Relaxed surfaces of Pt3Ga2Cu2 (Ibam)

Miller indices refer to the conventional cell with roughly a = 6.0 Å, b = 11.9 Å, c = 5.5 Å. A slab's termination, or an adsorbate's site, needn't be the most stable one. Unless it was free, the lattice is the bulk crystal's, which may come from another functional.

A (130) slab (16 Cu, 16 Ga and 24 Pt atoms), relaxed in r2SCAN:
56
Lattice="5.6615 0 0 2.8308 10.782 0 0 0 26.7874" pbc="T T F"
Cu 2.828 5.386 7.257
Ga 5.659 5.296 7.363
Pt 1.433 3.237 7.543
Pt 4.224 3.237 7.544
Cu 2.829 1.172 7.801
Ga 5.659 1.183 7.781
Pt 4.252 9.99 8.422
Pt 7.067 9.99 8.422
Cu 5.659 7.844 8.496
Ga 2.828 7.903 8.66
Pt 4.227 5.88 9.384
Pt 7.09 5.879 9.385
Ga 2.828 3.563 9.581
Cu 5.66 3.284 9.659
Ga 5.66 10.486 10.45
Cu 2.829 10.685 10.437
Pt 4.241 8.311 10.916
Pt 7.078 8.311 10.916
Ga 5.66 6.249 11.531
Pt 1.417 4.06 11.657
Pt 4.241 4.061 11.656
Cu 2.83 1.902 11.781
Cu 2.829 6.264 11.768
Ga 5.66 1.936 11.982
Pt 4.252 10.672 12.632
Pt 7.067 10.671 12.632
Ga 2.83 8.503 13.028
Cu 5.663 8.277 13.097
Cu 5.66 4.832 13.691
Ga 2.832 4.606 13.759
Pt 1.409 2.438 14.155
Pt 4.256 2.439 14.156
Ga 2.832 0.392 14.805
Cu 5.662 0.425 15.007
Cu 2.833 6.845 15.02
Pt 4.244 9.049 15.131
Pt 7.082 9.048 15.132
Ga 5.663 6.86 15.257
Pt 1.42 4.799 15.871
Pt 4.245 4.799 15.872
Ga 5.663 2.623 16.338
Cu 2.833 2.425 16.351
Cu 5.663 9.825 17.128
Ga 2.833 9.547 17.207
Pt 4.233 7.23 17.403
Pt 7.096 7.23 17.403
Ga 2.834 5.207 18.127
Cu 5.664 5.265 18.292
Pt 1.41 3.119 18.365
Pt 4.256 3.119 18.365
Ga 2.833 1.144 19.006
Cu 5.664 1.156 18.987
Pt 4.229 9.873 19.245
Pt 7.099 9.873 19.244
Ga 5.664 7.814 19.424
Cu 2.834 7.724 19.531

A (110) slab (8 Cu, 8 Ga and 12 Pt atoms), relaxed in r2SCAN:
28
Lattice="5.6615 0 0 2.8308 6.7113 0 0 0 23.8794" pbc="T T F"
Cu 2.831 0.72 7.182
Ga 5.662 0.811 7.26
Pt 1.435 2.657 8.123
Pt 4.226 2.657 8.123
Cu 2.831 4.807 8.136
Ga 5.662 4.687 8.349
Pt 4.258 6.65 9.227
Pt 7.065 6.65 9.227
Ga 2.831 1.97 10.16
Cu 5.662 1.863 10.358
Pt 4.257 4.106 10.598
Pt 7.066 4.106 10.598
Ga 2.831 6.16 11.332
Cu 5.662 6.413 11.408
Cu 2.831 2.951 12.471
Ga 5.662 3.204 12.547
Pt 4.235 5.257 13.282
Pt 7.088 5.257 13.282
Cu 5.662 0.79 13.522
Ga 2.831 0.683 13.72
Pt 1.427 2.714 14.653
Pt 4.235 2.714 14.653
Ga 2.831 4.677 15.53
Cu 5.662 4.557 15.744
Pt 4.266 6.707 15.757
Pt 7.057 6.707 15.757
Ga 5.662 1.842 16.619
Cu 2.831 1.932 16.698

A (120) slab (20 Cu, 20 Ga and 30 Pt atoms), relaxed in r2SCAN:
70
Lattice="5.6615 0 0 0 16.9406 0 0 0 23.4696" pbc="T T F"
Ga 0 8.482 7.334
Cu 2.831 8.508 7.28
Ga 0 12.687 7.304
Cu 2.831 4.311 7.371
Ga 0 4.393 7.407
Cu 2.831 12.659 7.351
Pt 1.413 10.615 7.515
Pt 4.249 10.615 7.515
Pt 1.437 14.736 7.518
Pt 4.225 14.736 7.518
Ga 0 16.797 7.586
Cu 2.831 16.911 7.57
Pt 1.42 6.422 7.717
Pt 4.242 6.422 7.717
Cu 0 2.033 8.917
Ga 2.831 2.025 9.428
Pt 1.419 4.116 9.554
Pt 4.242 4.116 9.554
Ga 2.831 10.718 9.601
Cu 0 10.916 9.625
Cu 0 14.388 9.606
Ga 2.831 14.643 9.584
Pt 1.406 8.507 9.652
Pt 4.256 8.507 9.652
Pt 1.411 16.911 9.754
Pt 4.251 16.911 9.754
Ga 2.831 6.346 9.851
Cu 0 6.307 10.085
Cu 2.831 12.63 11.323
Ga 0 12.6 11.535
Pt 1.426 2.137 11.702
Pt 4.236 2.137 11.702
Ga 0 4.334 11.701
Cu 2.831 4.598 11.693
Pt 1.415 14.776 11.735
Pt 4.247 14.776 11.735
Cu 2.831 8.012 11.777
Ga 0 8.276 11.769
Pt 1.426 10.473 11.768
Pt 4.236 10.473 11.768
Ga 0 0.01 11.935
Cu 2.831 16.921 12.147
Cu 0 6.304 13.385
Ga 2.831 6.265 13.619
Pt 1.411 12.641 13.716
Pt 4.251 12.641 13.716
Cu 0 1.694 13.844
Pt 1.406 4.104 13.818
Pt 4.256 4.104 13.818
Ga 2.831 1.893 13.868
Pt 1.419 8.495 13.915
Pt 4.242 8.495 13.915
Ga 2.831 14.908 13.886
Cu 0 15.164 13.864
Ga 2.831 10.586 14.042
Cu 0 10.578 14.552
Pt 1.42 6.189 15.753
Pt 4.242 6.189 15.753
Cu 2.831 12.64 15.899
Ga 0 12.754 15.884
Pt 1.413 1.996 15.955
Pt 4.249 1.996 15.955
Pt 1.437 14.815 15.951
Pt 4.225 14.815 15.951
Ga 0 4.129 16.136
Ga 0 8.218 16.063
Cu 2.831 8.3 16.098
Cu 2.831 16.892 16.119
Cu 2.831 4.102 16.19
Ga 0 16.864 16.166

A (021) slab (20 Cu, 20 Ga and 30 Pt atoms), relaxed in r2SCAN:
70
Lattice="5.967 0 0 0 16.5159 0 0 0 22.8117" pbc="T T F"
Ga 1.406 1.397 7.132
Ga 1.398 5.568 7.145
Ga 1.577 9.655 7.132
Ga 1.586 13.826 7.145
Cu 4.49 5.467 7.183
Cu 4.461 13.724 7.183
Cu 4.655 1.59 7.31
Pt 2.759 3.488 7.336
Pt 3 7.651 7.326
Cu 4.296 9.848 7.31
Pt 0.224 11.746 7.336
Pt 5.95 15.909 7.326
Pt 5.932 7.629 7.409
Pt 3.018 15.887 7.409
Cu 1.121 3.286 9.22
Ga 4.573 3.512 9.189
Cu 1.863 11.544 9.22
Ga 4.377 11.77 9.189
Pt 3.018 1.494 9.305
Pt 2.944 5.567 9.333
Pt 5.932 9.752 9.305
Pt 0.04 13.825 9.333
Pt 5.959 5.628 9.41
Ga 4.322 7.729 9.442
Pt 2.991 13.886 9.41
Ga 4.628 15.987 9.442
Cu 1.717 7.865 9.527
Cu 1.267 16.123 9.527
Cu 4.797 1.407 11.192
Cu 4.153 9.665 11.192
Ga 1.383 1.54 11.319
Pt 3.015 3.573 11.328
Ga 1.6 9.798 11.319
Pt 5.935 11.831 11.328
Pt 5.938 7.783 11.406
Pt 3.012 16.041 11.406
Pt 5.935 3.734 11.483
Ga 1.6 5.767 11.493
Pt 3.015 11.992 11.483
Ga 1.383 14.025 11.493
Cu 4.153 5.901 11.62
Cu 4.797 14.159 11.62
Cu 1.717 7.7 13.285
Cu 1.267 15.958 13.285
Pt 2.991 1.679 13.402
Ga 4.322 7.837 13.369
Pt 5.959 9.937 13.402
Ga 4.628 16.094 13.369
Pt 0.04 1.74 13.479
Pt 5.932 5.814 13.507
Pt 2.944 9.998 13.479
Pt 3.018 14.072 13.507
Ga 4.377 3.795 13.623
Cu 1.863 4.021 13.592
Ga 4.573 12.053 13.623
Cu 1.121 12.279 13.592
Pt 5.932 7.936 15.403
Pt 3.018 16.194 15.403
Pt 0.224 3.819 15.475
Cu 4.296 5.717 15.502
Pt 3 7.915 15.486
Pt 2.759 12.077 15.475
Cu 4.655 13.975 15.502
Pt 5.95 16.173 15.486
Cu 4.461 1.841 15.628
Cu 4.49 10.099 15.628
Ga 1.586 1.74 15.667
Ga 1.577 5.91 15.68
Ga 1.398 9.998 15.667
Ga 1.406 14.168 15.68
